Relaxed structures: Fm-3m Pt(110) on I-42m V3S(110)

8 cells of Pt(110) on 3 of V3S(110), with [1-1-1] along [1-1-1]; the film is strained by +3.2% and −0.5% in the plane and −1.3% along its normal. The learned potential PET-MAD placed the film on the substrate, for up to three pairs of terminations. DFT then relaxed up to 6 Å on each side of the interface, with the rest of the substrate held and the rest of the film rigid, and the same atoms of each slab alone.

The interface (Pt72S24V72), relaxed in r2SCAN+rVV10:
168
Lattice="-2.2606 6.6343 0 -11.303 -6.6343 0 0 0 38.4" pbc="T T F"
V -10.336 -0.004 7.167
V -5.815 -0.004 7.167
V -1.294 -0.004 7.167
S -11.242 -4.771 7.299
S -8.978 -1.87 7.295
S -4.457 -1.87 7.295
S -8.982 1.863 7.299
S -4.461 1.863 7.299
S -2.196 4.764 7.295
V -9.004 -4.208 7.467
V -11.262 -2.432 7.472
V -6.741 -2.432 7.472
V -6.744 2.426 7.467
V -2.222 2.426 7.467
V -4.48 4.202 7.472
V -12.384 -0.005 8.263
V -7.863 -0.005 8.263
V -3.341 -0.005 8.263
V -10.248 -4.049 9.517
V -12.509 -2.594 9.523
V -7.988 -2.594 9.523
V -10.183 -1.244 9.508
V -5.662 -1.244 9.508
V -10.184 1.239 9.507
V -5.662 1.239 9.507
V -1.141 1.239 9.507
V -7.987 2.585 9.517
V -3.466 2.585 9.517
V -5.728 4.04 9.523
V -3.401 5.39 9.508
V -12.337 -0.001 10.737
V -7.816 -0.001 10.737
V -3.295 -0.001 10.737
S -11.288 -4.737 11.455
S -9.026 -1.896 11.461
S -4.505 -1.896 11.461
S -9.027 1.897 11.455
S -4.506 1.897 11.455
S -2.244 4.738 11.461
V -9.042 -4.262 11.864
V -11.303 -2.373 11.864
V -6.782 -2.373 11.864
V -6.782 2.373 11.864
V -2.261 2.373 11.864
V -4.521 4.261 11.864
V -10.136 0 12.147
V -5.614 0 12.147
V -1.093 0 12.147
V -12.396 0 13.469
V -7.875 0 13.469
V -3.354 0 13.469
V -11.301 -4.255 13.773
V -9.048 -2.362 13.774
V -4.505 -2.357 13.762
V -9.051 2.373 13.773
V -4.51 2.381 13.766
V -2.261 4.274 13.781
S -9.042 -4.713 14.215
S -11.307 -1.912 14.236
S -6.77 -1.906 14.188
S -6.778 1.926 14.192
S -2.253 1.91 14.195
S -4.51 4.723 14.245
V -10.151 0.014 14.931
V -5.607 0.012 14.911
V -1.076 0.013 14.941
V -10.237 -5.407 16.125
V -7.913 -3.945 16.131
V -5.612 -2.666 16.065
V -10.197 -2.641 16.144
V -12.517 -1.189 16.148
V -7.995 -1.192 16.067
V -3.442 -1.147 16.128
V -7.985 1.201 16.069
V -3.45 1.228 16.104
V -5.621 2.713 16.075
V -1.089 2.68 16.081
V -3.366 4.012 16.177
V -10.063 0.037 17.386
V -5.579 -0.002 17.354
V -1.084 0.068 17.476
S -6.83 -1.998 17.86
S -6.821 1.983 17.897
S -2.305 2.113 17.931
S -9.043 -4.667 18.029
S -11.297 -1.881 18.034
S -4.592 4.723 18.025
V -4.614 2.385 18.542
V -8.991 -2.379 18.647
V -4.577 -2.372 18.567
V -8.999 2.408 18.608
V -11.319 -4.191 18.652
V -7.848 -0.035 18.721
V -12.454 0.1 18.695
V -2.411 4.319 18.756
V -3.255 0.095 18.888
Pt -5.485 -0.182 19.948
Pt -1.019 0.474 20.213
Pt -3.283 2.069 20.63
Pt -5.459 3.681 20.62
Pt -8.102 -4.082 20.73
Pt -10.342 -2.729 20.705
Pt -12.502 -1.241 20.682
Pt -5.763 -2.772 20.799
Pt -8.064 1.253 20.787
Pt -8.001 -1.367 20.92
Pt -3.353 -0.425 21.682
Pt -10.241 -5.293 21.811
Pt -10.234 -0.144 21.836
Pt -1.147 2.899 21.936
Pt -3.373 4.581 21.945
Pt -5.7 1.419 22.027
Pt -5.709 -1.204 23.049
Pt -1.156 0.426 23.206
Pt -7.879 -4.491 23.313
Pt -10.142 -2.867 23.316
Pt -12.394 -1.19 23.309
Pt -7.911 0.444 23.299
Pt -3.418 2.084 23.318
Pt -5.711 3.855 23.275
Pt -7.866 -2.06 24.513
Pt -7.908 3.006 24.531
Pt -10.186 -5.369 24.604
Pt -10.133 -0.407 24.618
Pt -3.435 -0.376 24.57
Pt -1.151 2.921 24.645
Pt -3.39 4.627 24.647
Pt -5.694 1.295 24.661
Pt -7.921 -4.515 26.004
Pt -10.182 -2.856 26.004
Pt -12.442 -1.198 26.004
Pt -5.661 -1.198 26.004
Pt -7.921 0.461 26.004
Pt -1.139 0.461 26.004
Pt -3.4 2.12 26.004
Pt -5.661 3.778 26.004
Pt -10.18 -5.343 27.343
Pt -7.92 -2.025 27.343
Pt -10.18 -0.367 27.343
Pt -3.399 -0.367 27.343
Pt -5.659 1.292 27.343
Pt -7.92 2.95 27.343
Pt -1.138 2.95 27.343
Pt -3.399 4.609 27.343
Pt -7.917 -4.511 28.696
Pt -10.178 -2.853 28.696
Pt -12.439 -1.194 28.696
Pt -5.657 -1.194 28.696
Pt -7.918 0.465 28.696
Pt -1.136 0.465 28.696
Pt -3.396 2.123 28.696
Pt -5.657 3.782 28.696
Pt -10.171 -5.34 30.197
Pt -7.91 -2.023 30.197
Pt -10.171 -0.365 30.197
Pt -3.389 -0.365 30.197
Pt -5.649 1.294 30.197
Pt -7.91 2.953 30.197
Pt -1.128 2.953 30.197
Pt -3.389 4.611 30.197
Pt -7.907 -4.512 31.328
Pt -10.168 -2.853 31.328
Pt -12.429 -1.195 31.328
Pt -5.647 -1.195 31.328
Pt -7.907 0.464 31.328
Pt -1.126 0.464 31.328
Pt -3.386 2.123 31.328
Pt -5.647 3.781 31.328

The strained slab of Fm-3m Pt(110) alone (Pt72), relaxed in r2SCAN+rVV10:
72
Lattice="-2.2606 6.6343 0 -11.303 -6.6343 0 0 0 24" pbc="T T F"
Pt -8.054 -4.23 6.696
Pt -10.314 -2.571 6.696
Pt -12.575 -0.913 6.696
Pt -5.794 -0.912 6.696
Pt -8.054 0.746 6.696
Pt -1.272 0.746 6.696
Pt -3.533 2.405 6.696
Pt -5.794 4.064 6.696
Pt -10.293 -5.106 7.794
Pt -8.033 -1.789 7.794
Pt -10.293 -0.13 7.794
Pt -3.512 -0.129 7.794
Pt -5.772 1.529 7.793
Pt -8.033 3.187 7.794
Pt -1.251 3.187 7.794
Pt -3.512 4.846 7.794
Pt -7.966 -4.418 9.325
Pt -10.227 -2.759 9.325
Pt -12.488 -1.1 9.325
Pt -5.706 -1.101 9.325
Pt -7.966 0.558 9.325
Pt -1.185 0.558 9.325
Pt -3.445 2.217 9.325
Pt -5.706 3.875 9.325
Pt -10.212 -5.291 10.62
Pt -7.952 -1.974 10.62
Pt -10.212 -0.316 10.62
Pt -3.43 -0.316 10.62
Pt -5.691 1.343 10.62
Pt -7.952 3.001 10.62
Pt -1.17 3.002 10.62
Pt -3.43 4.66 10.62
Pt -7.955 -4.471 12.012
Pt -10.216 -2.812 12.012
Pt -12.476 -1.154 12.012
Pt -5.695 -1.154 12.012
Pt -7.955 0.505 12.012
Pt -1.173 0.505 12.012
Pt -3.434 2.164 12.012
Pt -5.695 3.822 12.012
Pt -10.215 -5.298 13.352
Pt -7.954 -1.981 13.352
Pt -10.215 -0.323 13.352
Pt -3.433 -0.323 13.352
Pt -5.693 1.336 13.352
Pt -7.954 2.994 13.352
Pt -1.172 2.994 13.352
Pt -3.433 4.653 13.352
Pt -7.952 -4.467 14.704
Pt -10.212 -2.809 14.704
Pt -12.473 -1.15 14.704
Pt -5.691 -1.15 14.704
Pt -7.952 0.508 14.704
Pt -1.17 0.509 14.704
Pt -3.43 2.167 14.704
Pt -5.691 3.826 14.704
Pt -10.205 -5.296 16.206
Pt -7.944 -1.979 16.206
Pt -10.205 -0.321 16.206
Pt -3.423 -0.321 16.206
Pt -5.684 1.338 16.206
Pt -7.944 2.997 16.206
Pt -1.163 2.997 16.206
Pt -3.423 4.655 16.206
Pt -7.941 -4.468 17.336
Pt -10.202 -2.809 17.336
Pt -12.463 -1.151 17.336
Pt -5.681 -1.151 17.336
Pt -7.941 0.508 17.336
Pt -1.16 0.508 17.336
Pt -3.42 2.167 17.336
Pt -5.681 3.825 17.336
